Relaxed structures: I-4 Cu2ZnSnSe4(100) on Fd-3m Si(110)

1 cell of Cu2ZnSnSe4(100) on 3 of Si(110), with [010] along [001]; the film is strained by +1.7% and −4.4% in the plane and +1.9% along its normal. The learned potential PET-MAD placed the film on the substrate, for up to three pairs of terminations. DFT then relaxed up to 6 Å on each side of the interface, with the rest of the substrate held and the rest of the film rigid, and the same atoms of each slab alone.

The interface (16 Cu, 6 H, 32 Se, 72 Si, 8 Sn and 8 Zn atoms), relaxed in r2SCAN+rVV10:
142
Lattice="0 5.431 0 -11.5209 0 0 0 0 60.48" pbc="T T F"
H -11.513 2.223 6.975
H -7.673 2.223 6.975
H -3.832 2.223 6.975
H -9.589 4.58 6.975
H -5.749 4.58 6.975
H -1.909 4.58 6.975
Si -9.593 0.02 8.191
Si -5.753 0.02 8.191
Si -1.913 0.02 8.191
Si -11.513 1.355 8.192
Si -7.672 1.355 8.192
Si -3.832 1.355 8.192
Si -11.515 2.723 10.091
Si -7.675 2.723 10.091
Si -3.834 2.723 10.091
Si -9.594 4.077 10.09
Si -5.754 4.077 10.09
Si -1.914 4.077 10.09
Si -9.599 0.004 12.005
Si -5.758 0.004 12.005
Si -1.918 0.004 12.005
Si -11.517 1.359 12.004
Si -7.677 1.359 12.004
Si -3.836 1.359 12.004
Si -7.681 2.716 13.919
Si -3.84 2.716 13.919
Si 0 2.716 13.919
Si -9.601 4.073 13.919
Si -5.76 4.073 13.919
Si -1.92 4.073 13.919
Si -9.601 0 15.839
Si -5.76 0 15.839
Si -1.92 0 15.839
Si -7.681 1.358 15.839
Si -3.84 1.358 15.839
Si 0 1.358 15.839
Si -7.681 2.716 17.759
Si -3.84 2.716 17.759
Si 0 2.716 17.759
Si -9.601 4.073 17.759
Si -5.76 4.073 17.759
Si -1.92 4.073 17.759
Si -9.601 0 19.679
Si -5.76 0 19.679
Si -1.92 0 19.679
Si -7.681 1.358 19.679
Si -3.84 1.358 19.679
Si 0 1.358 19.679
Si -7.681 2.716 21.599
Si -3.84 2.716 21.599
Si 0 2.716 21.599
Si -9.601 4.073 21.599
Si -5.76 4.073 21.599
Si -1.92 4.073 21.599
Si -9.601 0 23.519
Si -5.76 0 23.519
Si -1.92 0 23.519
Si -7.681 1.358 23.519
Si -3.84 1.358 23.519
Si 0 1.358 23.519
Si -0.021 2.726 25.44
Si -7.66 2.755 25.41
Si -1.975 4.048 25.404
Si -3.873 2.677 25.476
Si -9.609 4.076 25.46
Si -5.732 4.097 25.464
Si -9.575 0.116 27.322
Si -7.601 1.341 27.267
Si -0.079 1.262 27.284
Si -2.03 5.427 27.277
Si -5.724 5.407 27.435
Si -3.875 1.458 27.516
Si -9.574 3.859 28.908
Si -0.091 2.781 29.007
Si -7.59 2.681 29.134
Si -2.009 4.125 29.197
Si -5.803 4.153 29.437
Si -3.895 2.756 29.577
Se -1.4 0.388 30.624
Se -10.382 3.024 31.005
Sn -7.922 1.141 31.387
Cu -3.201 1.727 31.49
Cu -6.125 4.615 31.675
Zn -0.181 4.644 32.319
Se -4.54 0.441 33.012
Se -7.285 3.096 33.122
Se -1.662 2.903 33.169
Se -9.965 0.474 33.314
Zn -5.925 1.74 34.579
Cu -0.131 1.679 34.567
Cu -8.754 4.343 34.615
Sn -3.094 4.436 34.614
Se -7.236 0.199 36
Se -10.261 3.086 35.956
Se -1.507 0.4 36.095
Se -4.505 2.953 36.137
Sn -8.767 1.653 37.488
Cu -3.011 1.651 37.488
Cu -5.875 4.366 37.497
Zn -0.14 4.365 37.497
Se -4.508 0.36 38.847
Se -1.51 2.893 38.892
Se -10.265 0.238 39.03
Se -7.268 3.115 38.989
Zn -5.901 1.65 40.391
Cu -0.115 1.65 40.39
Cu -8.771 4.367 40.381
Sn -3.006 4.369 40.382
Se -10.269 3.076 41.74
Se -7.271 0.177 41.785
Se -1.507 0.4 41.882
Se -4.505 2.953 41.923
Sn -8.767 1.653 43.275
Cu -3.011 1.651 43.275
Cu -5.875 4.366 43.283
Zn -0.14 4.365 43.284
Se -4.508 0.36 44.634
Se -1.51 2.893 44.678
Se -10.265 0.238 44.817
Se -7.268 3.115 44.775
Zn -5.901 1.65 46.177
Cu -0.115 1.65 46.177
Cu -8.771 4.367 46.168
Sn -3.006 4.369 46.168
Se -10.269 3.076 47.527
Se -7.271 0.177 47.572
Se -1.507 0.4 47.668
Se -4.505 2.953 47.71
Sn -8.768 1.639 49.034
Cu -2.993 1.677 49.037
Zn -0.196 4.293 49.107
Cu -5.871 4.358 49.105
Se -4.45 0.377 50.378
Se -7.267 3.03 50.528
Se -1.776 3.123 50.53
Se -10.115 0.095 50.663
Cu -0.216 1.61 51.045
Cu -8.112 4.83 51.785
Zn -5.817 1.627 51.932
Sn -2.846 4.962 52.275
Se -4.995 3.545 53.365
Se -6.662 5.304 53.507

The strained slab of I-4 Cu2ZnSnSe4(100) alone (16 Cu, 32 Se, 8 Sn and 8 Zn atoms), relaxed in r2SCAN+rVV10:
64
Lattice="0 5.431 0 -11.5209 0 0 0 0 38.4" pbc="T T F"
Se -0.933 0.777 7.567
Se -10.768 2.554 7.657
Sn -8.64 1.113 8.773
Zn -0.075 4.428 9.105
Cu -2.391 1.256 9.254
Cu -6.011 4.47 9.986
Se -4.391 0.564 10.339
Se -7.578 2.963 10.507
Se -1.532 3.036 10.517
Se -10.242 0.244 10.665
Cu -0.136 1.694 11.932
Zn -5.99 1.797 11.92
Cu -8.79 4.392 12.025
Sn -3.06 4.44 11.989
Se -10.323 3.104 13.338
Se -7.279 0.246 13.35
Se -1.553 0.454 13.458
Se -4.55 3.007 13.499
Sn -8.812 1.707 14.851
Cu -3.056 1.705 14.851
Cu -5.92 4.419 14.859
Zn -0.185 4.419 14.86
Se -4.554 0.414 16.21
Se -1.556 2.946 16.254
Se -10.311 0.291 16.392
Se -7.313 3.169 16.351
Cu -8.817 4.421 17.744
Sn -3.052 4.422 17.744
Zn -5.946 1.704 17.753
Cu -0.16 1.704 17.753
Se -7.316 0.231 19.147
Se -10.314 3.129 19.103
Se -1.553 0.454 19.244
Se -4.55 3.007 19.286
Sn -8.812 1.707 20.637
Cu -3.056 1.705 20.637
Cu -5.92 4.419 20.646
Zn -0.185 4.419 20.646
Se -4.554 0.414 21.996
Se -1.556 2.946 22.041
Se -7.313 3.169 22.138
Se -10.311 0.291 22.179
Zn -5.946 1.704 23.54
Cu -0.16 1.704 23.539
Cu -8.817 4.421 23.53
Sn -3.052 4.422 23.531
Se -7.316 0.231 24.934
Se -10.314 3.129 24.889
Se -1.553 0.454 25.031
Se -4.55 3.007 25.072
Sn -8.813 1.693 26.397
Cu -3.038 1.731 26.399
Zn -0.242 4.347 26.469
Cu -5.916 4.412 26.468
Se -4.495 0.431 27.741
Se -7.313 3.084 27.89
Se -1.821 3.177 27.893
Se -10.16 0.149 28.025
Cu -0.261 1.664 28.407
Cu -8.157 4.883 29.147
Zn -5.862 1.681 29.294
Sn -2.892 5.016 29.638
Se -5.04 3.599 30.728
Se -6.707 5.358 30.869

The interface (16 Cu, 6 H, 32 Se, 72 Si, 8 Sn and 8 Zn atoms), relaxed in r2SCAN+rVV10:
142
Lattice="0 5.431 0 -11.5209 0 0 0 0 60.48" pbc="T T F"
H -11.513 2.223 6.882
H -7.673 2.223 6.882
H -3.832 2.223 6.882
H -9.589 4.58 6.882
H -5.749 4.58 6.882
H -1.909 4.58 6.882
Si -9.593 0.02 8.098
Si -5.753 0.02 8.098
Si -1.913 0.02 8.098
Si -11.513 1.355 8.099
Si -7.672 1.355 8.099
Si -3.832 1.355 8.099
Si -11.515 2.723 9.998
Si -7.675 2.723 9.998
Si -3.834 2.723 9.998
Si -9.594 4.077 9.997
Si -5.754 4.077 9.997
Si -1.914 4.077 9.997
Si -9.599 0.004 11.912
Si -5.758 0.004 11.912
Si -1.918 0.004 11.912
Si -11.517 1.359 11.911
Si -7.677 1.359 11.911
Si -3.836 1.359 11.911
Si -7.681 2.716 13.825
Si -3.84 2.716 13.825
Si 0 2.716 13.825
Si -9.601 4.073 13.825
Si -5.76 4.073 13.825
Si -1.92 4.073 13.825
Si -9.601 0 15.745
Si -5.76 0 15.745
Si -1.92 0 15.745
Si -7.681 1.358 15.745
Si -3.84 1.358 15.745
Si 0 1.358 15.745
Si -7.681 2.716 17.666
Si -3.84 2.716 17.666
Si 0 2.716 17.666
Si -9.601 4.073 17.666
Si -5.76 4.073 17.666
Si -1.92 4.073 17.666
Si -9.601 0 19.586
Si -5.76 0 19.586
Si -1.92 0 19.586
Si -7.681 1.358 19.586
Si -3.84 1.358 19.586
Si 0 1.358 19.586
Si -7.681 2.716 21.506
Si -3.84 2.716 21.506
Si 0 2.716 21.506
Si -9.601 4.073 21.506
Si -5.76 4.073 21.506
Si -1.92 4.073 21.506
Si -9.601 0 23.426
Si -5.76 0 23.426
Si -1.92 0 23.426
Si -7.681 1.358 23.426
Si -3.84 1.358 23.426
Si 0 1.358 23.426
Si -11.46 2.754 25.283
Si -1.932 4.001 25.261
Si -7.706 2.67 25.441
Si -3.885 2.712 25.366
Si -9.56 4.111 25.392
Si -5.8 4.084 25.355
Si -1.886 0.059 27.017
Si -11.479 1.338 27.112
Si -5.798 0.036 27.264
Si -3.806 1.349 27.302
Si -9.62 5.327 27.437
Si -7.739 1.356 27.477
Si -0.18 2.598 29.038
Si -1.799 4.312 28.965
Si -3.737 2.913 29.112
Si -5.804 3.995 29.068
Si -7.71 2.636 29.527
Si -9.757 3.94 29.455
Se -1.16 0.813 30.395
Se -5.104 5.377 30.746
Cu -10.509 0.005 31.05
Zn -7.024 1.35 31.584
Cu -9.009 3.415 31.598
Sn -3.758 3.26 31.753
Se -10.611 1.993 32.828
Se -7.705 4.784 33.039
Se -2.071 4.668 33.083
Se -5.243 1.972 33.346
Cu -3.542 0.574 34.409
Sn -9.337 0.59 34.542
Zn -0.676 3.257 34.45
Cu -6.487 3.488 34.662
Se -2.081 1.829 35.884
Se -5.022 4.823 35.918
Se -7.853 2.064 36.011
Se -10.851 4.618 36.053
Zn -6.486 0.599 37.413
Cu -0.7 0.599 37.413
Cu -9.357 3.316 37.404
Sn -3.592 3.317 37.404
Se -10.854 2.025 38.763
Se -7.856 4.557 38.808
Se -5.09 1.902 38.946
Se -2.093 4.78 38.904
Sn -9.352 0.602 40.297
Cu -3.596 0.6 40.297
Cu -6.46 3.315 40.306
Zn -0.726 3.314 40.306
Se -2.096 1.841 41.701
Se -5.094 4.74 41.656
Se -7.853 2.064 41.798
Se -10.851 4.618 41.839
Zn -6.486 0.599 43.2
Cu -0.7 0.599 43.199
Cu -9.357 3.316 43.191
Sn -3.592 3.317 43.191
Se -10.854 2.025 44.55
Se -7.856 4.557 44.594
Se -5.09 1.902 44.732
Se -2.093 4.78 44.691
Sn -9.352 0.602 46.084
Cu -3.596 0.6 46.084
Cu -6.46 3.315 46.092
Zn -0.726 3.314 46.093
Se -5.094 4.74 47.443
Se -2.096 1.841 47.487
Se -7.853 2.064 47.584
Se -10.851 4.618 47.626
Zn -6.493 0.595 49.008
Cu -0.75 0.56 49.008
Cu -9.386 3.29 48.976
Sn -3.612 3.287 48.97
Se -10.77 1.895 50.342
Se -7.968 4.639 50.354
Se -1.997 4.589 50.514
Se -5.275 2.092 50.578
Cu -3.645 0.609 50.905
Zn -0.076 3.568 51.746
Cu -7.15 3.075 51.836
Sn -9.251 0.649 52.14
Se -10.948 4.831 53.537
Se -7.665 1.809 53.624

The strained slab of I-4 Cu2ZnSnSe4(100) alone (16 Cu, 32 Se, 8 Sn and 8 Zn atoms), relaxed in r2SCAN+rVV10:
64
Lattice="0 5.431 0 -11.5209 0 0 0 0 38.4" pbc="T T F"
Se -1.909 2.124 7.338
Se -5.202 4.555 7.428
Sn -3.526 3.273 8.808
Cu -1.465 0.836 9.131
Zn -5.873 0.36 9.236
Cu -9.438 3.305 10.023
Se -11.078 1.825 10.345
Se -7.807 4.77 10.436
Se -5.035 2.046 10.615
Se -2.265 4.704 10.609
Zn -0.763 3.321 11.935
Cu -6.558 3.368 11.944
Cu -3.669 0.643 11.979
Sn -9.422 0.654 11.977
Se -5.141 4.745 13.324
Se -2.128 1.855 13.368
Se -7.89 2.07 13.456
Se -10.888 4.624 13.497
Cu -9.394 3.322 14.849
Sn -3.629 3.323 14.849
Zn -6.523 0.605 14.858
Cu -0.737 0.605 14.857
Se -10.891 2.03 16.208
Se -7.893 4.563 16.252
Se -2.13 4.786 16.349
Se -5.127 1.908 16.391
Sn -9.389 0.608 17.742
Cu -3.633 0.606 17.742
Cu -6.497 3.32 17.751
Zn -0.762 3.32 17.751
Se -2.133 1.847 19.146
Se -5.131 4.746 19.101
Se -7.89 2.07 19.243
Se -10.888 4.624 19.284
Zn -6.523 0.605 20.645
Cu -0.737 0.605 20.644
Cu -9.394 3.322 20.635
Sn -3.629 3.323 20.636
Se -10.891 2.03 21.994
Se -7.893 4.563 22.039
Se -2.13 4.786 22.136
Se -5.127 1.908 22.177
Sn -9.389 0.608 23.529
Cu -3.633 0.606 23.529
Cu -6.497 3.32 23.537
Zn -0.762 3.32 23.538
Se -2.133 1.847 24.932
Se -5.131 4.746 24.888
Se -7.89 2.07 25.029
Se -10.888 4.624 25.07
Cu -9.423 3.295 26.421
Sn -3.649 3.293 26.415
Zn -6.53 0.601 26.453
Cu -0.786 0.565 26.453
Se -10.806 1.9 27.787
Se -8.005 4.645 27.799
Se -5.312 2.098 28.023
Se -2.034 4.595 27.959
Cu -3.682 0.615 28.35
Zn -0.113 3.574 29.191
Cu -7.187 3.081 29.281
Sn -9.288 0.655 29.585
Se -10.985 4.837 30.982
Se -7.702 1.815 31.069
